Relaxed structures: amorphous Ge32Se60Te8

A learned potential made each cell by melting and quenching, and DFT then relaxed it at 0 K.

A cell of the glass, with its volume free (Ge32Se60Te8), relaxed in r2SCAN+rVV10:
100
Lattice="14.6985 0 0 0 14.6985 0 0 0 14.6985" pbc="T T T"
Se 14.247 11.775 0.036
Se 8.183 7.806 0.097
Se 7.313 12.787 0.073
Se 1.34 0.698 0.213
Se 3.123 7.496 0.155
Ge 4.531 5.586 0.469
Se 3.537 11.984 0.578
Se 3.105 3.744 0.925
Se 8.82 4.089 1.141
Te 11.449 7.525 1.387
Ge 10.599 14.007 1.547
Te 5.923 9.928 2.236
Ge 13.96 12.689 2.219
Se 12.73 0.018 2.303
Se 9.171 1.022 2.305
Se 14.323 4.972 2.252
Ge 7.144 7.645 2.268
Se 5.705 5.764 2.513
Ge 2.531 7.414 2.488
Ge 1.987 4.933 2.675
Ge 10.053 5.521 2.684
Se 9.552 12.186 2.724
Te 0.504 8.89 3.046
Ge 13.402 7.037 3.067
Se 5.822 14.107 3.075
Se 11.399 3.6 3.401
Se 12.746 11.097 3.53
Te 1.519 12.977 3.494
Ge 8.157 13.95 3.502
Te 3.962 9.092 3.901
Se 2.05 3.22 4.334
Te 8.754 7.417 4.305
Se 8.448 3.296 4.949
Se 12.313 6.848 5.212
Ge 12.581 4.487 5.263
Ge 5.802 14.375 5.44
Se 0.207 13.778 5.51
Ge 13.253 12.081 5.649
Ge 0.385 4.276 5.659
Se 8.097 14.024 5.882
Se 1.3 6.476 6.021
Se 7.121 8.839 6.016
Se 4.807 1.737 6.124
Se 4.3 12.649 6.073
Se 5.571 5.419 6.249
Ge 6.592 3.265 6.439
Se 11.483 13.212 6.759
Ge 9.438 3.954 7.025
Se 13.552 10.273 7.147
Se 11.748 3.501 7.299
Ge 7.123 6.895 7.318
Te 3.42 9.032 7.491
Se 9.42 6.26 7.57
Se 0.516 3.472 7.917
Ge 1.43 5.637 8.245
Ge 11.683 11.332 8.206
Se 9.784 9.906 8.301
Se 7.837 2.879 8.44
Ge 4.5 12.396 8.442
Se 6.663 11.419 8.587
Se 2.632 10.967 8.902
Se 4.102 14.637 9.185
Se 3.464 5.205 9.32
Se 0.198 7.368 9.317
Ge 4.26 7.449 9.44
Se 6.602 7.274 9.624
Se 11.889 11.8 10.528
Se 12.563 1.385 10.567
Se 10.271 1.92 10.569
Ge 10.389 9.947 10.609
Ge 7.133 11.72 10.897
Se 8.111 13.86 10.95
Se 11.471 7.911 11.092
Se 13.971 4.714 11.172
Se 2.207 2.145 11.349
Ge 3.351 0.081 11.407
Ge 1.258 7.73 11.394
Se 3.545 8.361 11.499
Se 14.335 14.086 11.589
Se 4.977 11.475 11.913
Se 1.792 12.914 11.933
Se 8.458 10.087 11.98
Se 9.229 5.139 12.143
Se 0.152 9.643 12.166
Ge 13.322 2.797 12.372
Ge 9.825 2.913 12.707
Ge 0.511 1.296 12.785
Te 1.008 5.605 12.897
Ge 12.75 8.739 12.948
Se 4.791 0.441 13.233
Se 5.842 5.04 13.299
Ge 8.507 14.218 13.263
Se 7.862 1.818 13.472
Ge 5.185 12.888 13.789
Se 10.751 13.783 13.865
Se 11.623 10.437 13.967
Se 11.749 2.912 14.113
Ge 8.026 5.537 14.155
Se 13.297 6.853 14.334
Ge 1.581 13.056 14.425

A cell of the glass, with its volume free (Ge32Se60Te8), relaxed in r2SCAN+rVV10:
100
Lattice="14.6594 0 0 0 14.6594 0 0 0 14.6594" pbc="T T T"
Ge 13.96 7.239 0.082
Ge 4.959 9.074 0.078
Se 0.834 9.034 0.164
Se 2.074 13.692 0.418
Se 1.783 3.161 0.542
Se 12.761 0.557 0.778
Se 10.018 4.439 1.052
Ge 12.604 12.867 1.055
Ge 2.533 1.138 1.478
Se 4.894 1.342 1.728
Se 10.537 11.942 1.762
Se 13.872 5.656 2.008
Se 7.228 6.276 2.054
Ge 6.983 8.609 2.291
Se 4.739 9.35 2.441
Se 6.57 12.847 2.619
Ge 1.335 13.204 2.62
Ge 11.587 4.956 2.728
Se 14.025 11.895 2.693
Se 9.152 0.715 2.989
Se 1.406 0.759 3.529
Se 12.501 2.968 3.572
Ge 10.328 13.392 3.639
Se 2.75 11.769 3.828
Se 7.226 3.319 3.932
Se 1.304 8.426 3.857
Se 8.467 9.416 3.919
Se 3.896 5.638 4.04
Ge 6.27 5.5 4.058
Ge 4.748 13.056 4.21
Ge 14.293 6.8 4.253
Te 12.177 8.277 4.34
Ge 7.502 11.531 4.369
Ge 10.76 1.628 4.459
Se 10.645 6.275 4.495
Se 12.222 14.389 4.661
Se 0.652 4.773 5.001
Se 9.411 12.342 5.52
Se 3.803 2.467 5.668
Se 5.671 11.547 5.839
Ge 4.581 0.245 5.889
Se 6.679 6.799 5.99
Ge 7.515 2.445 6.136
Ge 4.311 6.588 6.18
Ge 1.439 8.91 6.196
Se 6.91 0.171 6.366
Se 9.888 2.449 6.521
Se 0.448 11.023 6.645
Se 3.723 8.83 6.736
Te 13.047 1.978 7.33
Te 0.133 4.116 7.421
Se 3.209 13.75 7.374
Se 0.075 7.58 7.635
Se 11.38 9.585 7.667
Ge 4.406 3.252 7.86
Se 6.77 3.64 8.024
Se 3.463 5.433 8.063
Ge 13.72 9.692 8.061
Te 0.088 0.074 8.438
Se 8.711 7.298 8.904
Se 7.707 11.148 8.901
Te 4.009 11.342 9.329
Se 11.008 12.985 9.542
Se 10.715 4.018 9.659
Ge 4.257 14.43 9.653
Se 3.492 2.286 9.787
Ge 11.382 10.668 9.784
Se 7.786 0.346 9.965
Ge 8.111 9.23 10.234
Se 13.69 10.455 10.315
Ge 8.776 12.867 10.259
Se 0.111 3.66 10.42
Ge 10.17 6.221 10.417
Ge 14.202 1.299 10.629
Se 12.433 6.967 10.706
Te 2.134 12.937 10.664
Ge 12.642 4.611 10.929
Se 2.359 8.273 11.071
Se 6.167 8.295 11.272
Ge 4.223 9.76 11.363
Se 12.008 1.031 11.543
Se 10.052 9.714 11.558
Ge 7.276 0.035 12.277
Se 0.771 0.498 12.508
Se 8.982 6.121 12.497
Se 8.541 12.698 12.62
Se 5.008 14.236 12.802
Te 3.261 3.124 13.095
Se 12.333 4.049 13.236
Se 0.458 5.856 13.196
Ge 13.244 14.534 13.216
Ge 2.09 7.606 13.308
Se 3.83 10.763 13.524
Se 12.987 12.177 13.473
Se 7.498 2.034 13.575
Ge 10.838 5.734 13.894
Ge 5.193 1.603 14.044
Se 4.152 6.878 14.205
Se 11.725 7.895 14.441
Te 7.534 9.305 14.535

A cell of the glass, with its volume free (Ge32Se60Te8), relaxed in r2SCAN+rVV10:
100
Lattice="14.648 0 0 0 14.648 0 0 0 14.648" pbc="T T T"
Se 10.679 0.783 0.123
Ge 5.971 11.258 0.238
Se 3.901 1.922 0.268
Ge 6.284 2.165 0.256
Se 4.662 13.192 0.288
Se 13.946 13.322 0.337
Se 3.565 5.886 0.451
Ge 8.932 12.806 0.464
Te 6.55 4.722 0.736
Se 11.665 7.347 1.109
Se 12.173 4.015 1.182
Ge 1.304 5.974 1.243
Se 10.977 11.207 1.16
Ge 9.489 6.388 1.308
Se 8.198 8.4 1.562
Se 7.334 0.858 1.899
Ge 12.03 1.727 1.868
Se 1.051 3.849 2.152
Ge 10.392 9.056 2.187
Se 7.359 11.488 2.159
Te 14.228 0.496 2.493
Se 0.563 7.793 2.536
Ge 5.715 13.651 2.582
Te 2.579 13.469 2.725
Se 14.149 10.989 2.83
Se 3.328 10.929 3.009
Ge 11.274 4.316 3.358
Se 9.237 5.514 3.495
Se 10.739 2.063 3.837
Te 4.249 7.914 3.813
Se 10.902 13.069 4.164
Ge 0.122 4.168 4.31
Ge 1.352 11 4.374
Ge 12.419 11.213 4.417
Ge 1.772 7.463 4.52
Se 12.839 5.508 4.639
Te 10.884 9.148 4.697
Se 14.556 1.934 4.891
Se 1.614 13.225 5.143
Se 5.482 4.44 5.795
Se 1.574 5.459 5.762
Se 1.154 9.261 5.982
Te 8.049 0.435 6.152
Se 4.636 8.288 6.287
Ge 11.359 13.178 6.504
Se 13.22 11.679 6.598
Se 9.394 3.859 6.739
Se 8.264 7.147 6.934
Se 6.262 11.422 6.898
Ge 5.949 6.457 6.963
Se 4.08 0.892 7.061
Se 12.031 0.657 7.243
Ge 9.892 1.655 7.547
Ge 4.774 3.102 7.634
Ge 7.836 13.03 7.674
Se 9.939 12.013 8.013
Se 12.208 5.364 8.175
Se 2.908 12.524 8.389
Se 2.756 3.74 8.711
Se 0.519 0.608 8.867
Ge 10.156 4.463 8.91
Ge 5.173 12.031 8.927
Ge 2.754 1.367 9.017
Se 6.621 2.983 9.122
Ge 7.798 7.373 9.239
Se 5.505 6.713 9.283
Se 12.371 8.645 9.646
Se 6.772 13.603 9.714
Se 13.295 12.177 9.817
Se 10.089 2.275 9.864
Se 8 9.665 9.87
Ge 12.998 6.392 10.145
Se 0.677 6.037 10.377
Se 9.104 5.873 10.55
Se 1.416 9.397 10.517
Ge 2.522 11.481 10.504
Ge 13.832 10.092 10.849
Se 4.723 10.646 10.818
Ge 14.625 13.912 10.791
Se 3.793 0.775 11.077
Ge 5.459 2.478 11.122
Se 13.192 0.854 11.805
Se 4.6 4.558 11.91
Se 12.265 5.17 12.069
Se 1.655 12.972 12.172
Ge 7.989 9.455 12.258
Ge 14.635 5.189 12.494
Se 10.758 12.692 12.471
Te 7.387 1.598 12.628
Se 10.171 8.714 12.812
Se 1.065 3.18 13.147
Se 7.516 11.683 13.056
Se 13.626 10.112 13.23
Te 6.273 7.73 13.251
Ge 11.35 10.639 13.462
Ge 12.349 14.198 13.612
Ge 3.28 3.909 13.755
Se 0.118 6.902 14.072
Se 8.819 4.928 14.228
Se 4.645 9.384 14.342

A cell of the glass, with its volume free (Ge32Se60Te8), relaxed in r2SCAN+rVV10:
100
Lattice="14.5884 0 0 0 14.5884 0 0 0 14.5884" pbc="T T T"
Se 1.568 2.78 0.081
Se 11.023 14.249 0.491
Ge 8.076 9.183 0.684
Ge 11.582 9.965 0.901
Ge 3.674 12.168 1.006
Se 0.582 14.02 1.011
Se 7.714 11.48 1.19
Se 6.586 4.836 1.335
Ge 10.249 6.578 1.369
Se 12.35 7.725 1.402
Ge 8.467 3.447 1.638
Se 0.713 5.989 1.556
Te 4.009 9.535 1.699
Ge 1.151 3.745 2.213
Se 10.46 4.458 2.485
Se 8.596 7.825 2.544
Se 10.813 11.257 2.742
Se 7.838 1.571 2.932
Se 0.169 10.849 2.916
Ge 0.051 0.428 3.112
Ge 4.058 0.764 3.111
Se 13.832 2.664 3.081
Ge 6.543 11.581 3.287
Se 4.455 12.762 3.318
Se 3.194 3.568 3.469
Se 5.737 9.421 3.758
Ge 12.838 11.865 3.869
Se 12.62 14.231 4.037
Se 1.975 14.489 4.335
Se 3.126 6.968 4.426
Se 8.193 12.712 4.605
Se 6.834 4.894 4.824
Se 14.023 7.737 4.846
Ge 6.919 2.479 4.927
Ge 0.237 9.952 5.118
Se 5.016 1.207 5.4
Ge 2.727 4.882 5.435
Se 2.449 10.479 5.833
Se 0.449 4.427 5.976
Se 13.076 11.194 6.138
Se 8.835 9.259 6.206
Ge 3.136 8.295 6.379
Se 10.205 5.876 6.5
Ge 8.072 11.419 6.581
Se 8.427 2.319 6.782
Ge 8.127 4.671 6.776
Ge 0.043 6.593 6.814
Se 0.758 1.084 7.059
Se 11.942 2.76 7.158
Se 5.346 8.191 7.2
Se 5.78 11.704 7.193
Se 4.006 4.22 7.362
Se 9.426 12.8 7.966
Se 1.754 7.5 8.135
Ge 11.553 4.86 8.174
Ge 5.044 6.131 8.345
Te 1.939 13.786 8.362
Ge 13.538 1.581 8.483
Ge 9.286 8.221 8.457
Ge 6.499 0.07 8.579
Se 13.17 6.479 8.676
Se 3.923 0.736 8.848
Se 7.303 5.554 8.81
Se 12.598 13.954 8.773
Se 11.317 9.548 9.281
Ge 5.982 11.421 9.558
Te 3.436 10.811 9.709
Ge 9.789 11.216 9.701
Se 6.54 2.141 10.034
Se 7.807 9.874 10.156
Se 10.539 4.833 10.35
Se 14.12 2.835 10.414
Se 4.301 7.01 10.453
Se 6.562 13.354 10.7
Ge 11.949 13.921 11.012
Ge 4.552 1.488 11.132
Se 3.078 3.449 11.202
Se 10.489 1.298 11.333
Ge 11.998 3.235 11.349
Se 10.362 12.364 11.743
Ge 4.482 5.18 11.951
Se 6.754 4.549 12.16
Se 0.445 5.869 12.186
Te 2.615 11.666 12.17
Se 13.87 14.218 12.331
Te 0.19 8.16 13.271
Te 2.809 9.163 13.337
Te 4.2 0.755 13.593
Se 12.368 3.342 13.694
Se 9.706 6.017 13.707
Ge 10.736 1.622 13.798
Se 6.488 8.169 13.809
Se 9.902 9.702 13.845
Ge 7.364 5.962 13.962
Se 8.518 2.255 14.127
Ge 1.598 5.081 14.125
Se 3.787 6.016 14.091
Se 13.269 11.032 14.148
Te 5.878 13.285 14.314
Ge 13.177 13.42 14.451

A cell of the glass, with its volume free (Ge32Se60Te8), relaxed in r2SCAN+rVV10:
100
Lattice="14.6605 0 0 0 14.6605 0 0 0 14.6605" pbc="T T T"
Te 6.075 12.826 0.105
Ge 13.426 4.035 0.25
Ge 1.906 6.116 0.271
Ge 2 1.741 0.384
Te 6.829 3.624 0.357
Se 2.583 11.513 0.398
Se 0.362 7.875 0.768
Se 6.311 7.612 1.394
Te 11.262 14.064 1.425
Se 8.745 10.61 1.673
Se 4.131 1.258 1.751
Se 3.137 5.121 1.989
Ge 7.1 5.566 2.082
Se 0.632 14.531 2.052
Ge 1.387 12.229 2.295
Se 9.348 4.989 2.425
Se 13.74 4.392 2.565
Ge 13.959 6.785 2.606
Se 11.842 7.927 2.719
Ge 9.688 12.554 2.697
Ge 4.31 7.179 2.946
Se 14.207 10.807 2.86
Se 7.925 14.179 3.067
Ge 2.674 0.286 3.284
Ge 10.329 6.511 3.925
Se 3.154 12.694 3.862
Se 5.774 5.312 4.153
Se 0.703 7.196 4.498
Se 8.721 8.126 4.647
Se 11.231 0.876 4.827
Ge 0.143 9.51 4.781
Se 6.496 11.172 4.75
Se 10.42 11.75 4.839
Ge 8.865 0.585 4.978
Se 2.106 1.812 5.012
Se 7.848 2.714 5.069
Se 11.324 5.101 5.539
Se 14.14 13.289 5.528
Ge 7.122 6.718 5.666
Se 12.764 9.544 5.986
Ge 8.384 11.97 5.993
Se 1.911 10.206 6.205
Ge 0.667 0.496 6.395
Ge 9.423 3.938 6.386
Se 5.327 7.886 6.702
Ge 6.181 10.079 6.819
Se 7.977 14.133 6.867
Ge 11.692 1.161 7.139
Ge 0.8 12.136 7.152
Se 13.856 2.15 7.299
Se 1.901 6.016 7.421
Se 7.937 5.457 7.488
Se 8.291 10.424 7.823
Se 2.066 13.975 7.942
Se 4.539 11.378 7.955
Se 11.432 13.687 8.149
Se 10.274 2.737 8.248
Ge 13.621 9.328 8.161
Se 13.013 5.73 8.558
Ge 0.209 7.196 8.654
Se 11.409 9.246 9.115
Se 14.443 11.334 9.135
Ge 2.516 5.439 9.664
Se 4.638 1.469 9.921
Se 1.573 3.235 9.897
Ge 11.69 7.101 9.976
Se 4.827 5.36 10.183
Ge 5.105 10.997 10.189
Ge 11.495 14.087 10.474
Se 9.877 5.718 10.677
Se 1.375 7.231 10.736
Se 5.615 8.735 10.822
Se 13.189 3.633 11.129
Se 7.22 11.896 11.06
Se 13.714 14.632 11.148
Se 10.769 11.921 11.179
Se 3.635 12.449 11.38
Te 6.546 1.027 11.499
Ge 2.997 2.169 11.491
Te 10.133 1.252 11.77
Ge 11.71 5.184 12.147
Se 12.744 7.316 12.092
Ge 5.633 13.389 12.291
Ge 12.633 1.702 12.35
Ge 6.983 9.858 12.426
Ge 4.678 5.395 12.559
Se 2.196 0.404 12.849
Se 9.018 8.812 12.893
Se 7.018 5.291 13.141
Se 9.525 12.683 13.057
Te 0.85 10.778 13.324
Se 3.907 3.296 13.356
Se 3.382 7.226 13.371
Se 0.593 4.668 13.536
Te 12.447 10.038 14.165
Se 5.523 10.417 14.228
Ge 9.905 10.623 14.242
Se 11.19 4.737 14.375
Se 13.348 1.66 14.623
Te 13.37 12.589 14.616

A cell of the glass, with its volume free (Ge32Se60Te8), relaxed in r2SCAN+rVV10:
100
Lattice="14.5971 0 0 0 14.5971 0 0 0 14.5971" pbc="T T T"
Se 7.179 3.364 0.102
Ge 6.22 5.499 0.568
Se 7.943 7.094 0.593
Se 9.736 11.348 0.777
Se 7.655 14.282 0.809
Se 1.797 5.107 1.054
Se 12.457 10.019 1.435
Se 3.83 8.751 1.642
Se 3.144 12.961 1.693
Ge 14.542 8.979 1.849
Ge 12.285 6.075 1.985
Ge 9.367 13.279 2.136
Se 11.041 0.318 2.165
Se 14.393 14.521 2.288
Se 11.921 3.834 2.362
Te 4.875 4.953 2.731
Ge 8.572 6.714 2.868
Se 14.32 6.906 3.003
Se 10.75 7.621 3.076
Ge 4.999 7.461 3.318
Ge 1.927 14.278 3.325
Se 0.774 10.502 3.506
Se 3.528 1.428 3.645
Ge 3.014 9.85 3.573
Te 8.488 4.318 3.725
Ge 12.599 14.264 3.856
Se 7.096 8.281 4.048
Se 4.653 11.447 4.236
Se 8.295 12.742 4.175
Se 12.211 12.014 4.636
Ge 11.058 4.427 4.698
Se 14.145 2.913 4.912
Se 3.28 7.868 4.993
Se 1.382 13.284 5.412
Se 2.472 4.76 5.453
Ge 10.077 12.133 5.636
Ge 12.574 1.312 5.69
Se 10.42 2.188 5.68
Ge 3.543 2.614 5.776
Te 6.108 3.377 5.968
Se 9.43 9.838 6.014
Ge 3.556 12.625 5.988
Se 5.258 14.231 6.502
Ge 0.865 3.617 6.736
Se 11.784 7.007 6.803
Se 0.812 8.463 7.115
Ge 4.525 8.755 7.124
Se 9.536 13.629 7.387
Se 13.425 0.156 7.612
Se 2.198 1.835 7.597
Te 6.682 6.81 7.632
Ge 10.847 9 7.724
Se 3.005 11.226 7.826
Ge 13.814 6.978 8.033
Se 12.45 10.658 8.187
Se 6.794 2.865 8.358
Se 6.992 10.995 8.431
Se 14.454 4.722 8.548
Te 2.68 7.61 8.717
Ge 11.355 14.431 8.704
Se 5.084 14.207 8.844
Se 10.412 1.971 9.054
Ge 4.888 11.875 9.163
Ge 7.381 8.795 9.299
Ge 6.032 4.9 9.379
Se 9.686 8.541 9.785
Se 3.819 4.894 9.998
Se 13.453 7.569 10.326
Ge 13.159 9.91 10.321
Se 11.349 13.038 10.615
Se 0.371 11.435 10.669
Se 14.51 0.706 11.136
Se 12.602 4.006 11.21
Ge 9.835 2.152 11.331
Se 7.401 5.221 11.351
Se 6.326 8.525 11.398
Se 4.15 11.736 11.382
Ge 13.543 13.182 11.531
Se 7.588 1.333 11.55
Se 10.302 4.481 11.588
Se 8.106 12.103 11.868
Se 1.185 5.616 12.133
Te 3.954 2.874 12.22
Ge 6.169 10.776 12.157
Se 11.799 9.916 12.297
Ge 6.6 3.281 12.423
Ge 13.052 2.081 12.527
Se 10.994 1.108 13.13
Ge 2.959 5.033 13.577
Se 4.776 6.547 13.599
Ge 13.423 10.542 13.943
Se 13.524 12.916 13.888
Ge 14.544 4.986 14.094
Se 12.623 6.378 14.237
Ge 7.862 12.226 14.24
Te 2.241 14.181 14.25
Se 0.874 9.325 14.25
Se 14.391 2.628 14.377
Se 5.962 10.82 14.502
Te 4.438 1.271 14.554
